Relaxed structures: Fd-3m Si(100) on I4/mmm Ba4Sb2O(001)

2 cells of Si(100) on 1 of Ba4Sb2O(001), with [010] along [010]; the film is strained by −3.3% and −3.3% in the plane and +2.9% along its normal. The learned potential PET-MAD placed the film on the substrate, for up to three pairs of terminations. DFT then relaxed up to 6 Å on each side of the interface, with the rest of the substrate held and the rest of the film rigid, and the same atoms of each slab alone.

The interface (Ba12H4O3Sb6Si34), relaxed in r2SCAN+rVV10:
59
Lattice="5.2513 0 0 0 5.2513 0 0 0 64" pbc="T T F"
Ba 0 0.003 7.015
Sb 2.627 2.626 7.582
O 0.005 0.003 9.65
Ba 2.623 0 9.999
Ba 0.003 2.629 10.002
Sb 2.626 2.626 12.636
Ba 0 0 13.236
Ba 2.626 2.626 16.135
Sb 0 0 16.735
Ba 2.626 0 19.243
Ba 0 2.626 19.243
O 2.626 2.626 19.243
Sb 0 0 21.751
Ba 2.626 2.626 22.351
Ba 0 0 25.25
Sb 2.626 2.626 25.85
O 5.248 5.204 28.065
Ba 2.626 0.009 28.293
Ba 0.015 2.593 28.284
Sb 2.654 2.584 30.797
Ba 5.192 4.867 31.474
Si 2.338 3.393 33.411
Si 0.534 1.863 33.456
Si 1.511 0.089 34.638
Si 4.114 2.694 34.801
Si 2.853 1.291 36.127
Si 0.185 4.067 36.105
Si 1.518 2.686 37.464
Si 4.167 0.068 37.562
Si 0.216 1.379 38.906
Si 2.842 4.005 38.906
Si 1.529 0.067 40.304
Si 4.155 2.692 40.304
Si 2.842 1.379 41.701
Si 0.216 4.005 41.701
Si 4.155 0.067 43.099
Si 1.529 2.692 43.099
Si 0.216 1.379 44.496
Si 2.842 4.005 44.496
Si 1.529 0.067 45.894
Si 4.155 2.692 45.894
Si 2.842 1.379 47.292
Si 0.216 4.005 47.292
Si 4.155 0.067 48.689
Si 1.529 2.692 48.689
Si 0.216 1.379 50.087
Si 2.842 4.005 50.087
Si 1.531 0.069 51.479
Si 4.157 2.695 51.479
Si 2.864 1.363 52.873
Si 0.238 3.989 52.873
Si 4.182 0.051 54.264
Si 1.557 2.677 54.264
Si 0.006 1.603 55.593
Si 2.631 4.229 55.593
H 1.586 0.018 55.775
H 4.212 2.643 55.775
H 0.367 1.247 56.989
H 2.992 3.873 56.989

The strained slab of Fd-3m Si(100) alone (H4Si34), relaxed in r2SCAN+rVV10:
38
Lattice="5.2513 0 0 0 5.2513 0 0 0 38.4" pbc="T T F"
Si 0.573 1.698 7.324
Si 2.137 3.261 8.051
Si 1.462 0.095 8.816
Si 4.222 2.586 8.817
Si 2.894 1.26 10.242
Si 0.139 4.015 10.241
Si 1.527 2.649 11.581
Si 4.154 0.023 11.713
Si 0.216 1.333 13.04
Si 2.842 3.959 13.04
Si 1.529 0.021 14.438
Si 4.155 2.646 14.438
Si 2.842 1.333 15.835
Si 0.216 3.959 15.835
Si 4.155 0.021 17.233
Si 1.529 2.646 17.233
Si 0.216 1.333 18.631
Si 2.842 3.959 18.631
Si 1.529 0.021 20.028
Si 4.155 2.646 20.028
Si 2.842 1.333 21.426
Si 0.216 3.959 21.426
Si 4.155 0.021 22.823
Si 1.529 2.646 22.823
Si 0.216 1.333 24.221
Si 2.842 3.959 24.221
Si 1.531 0.023 25.613
Si 4.157 2.648 25.613
Si 2.864 1.317 27.007
Si 0.238 3.942 27.007
Si 4.182 0.005 28.398
Si 1.557 2.631 28.398
Si 0.005 1.557 29.728
Si 2.631 4.183 29.728
H 4.212 2.597 29.909
H 1.586 5.223 29.909
H 0.367 1.201 31.123
H 2.992 3.827 31.123
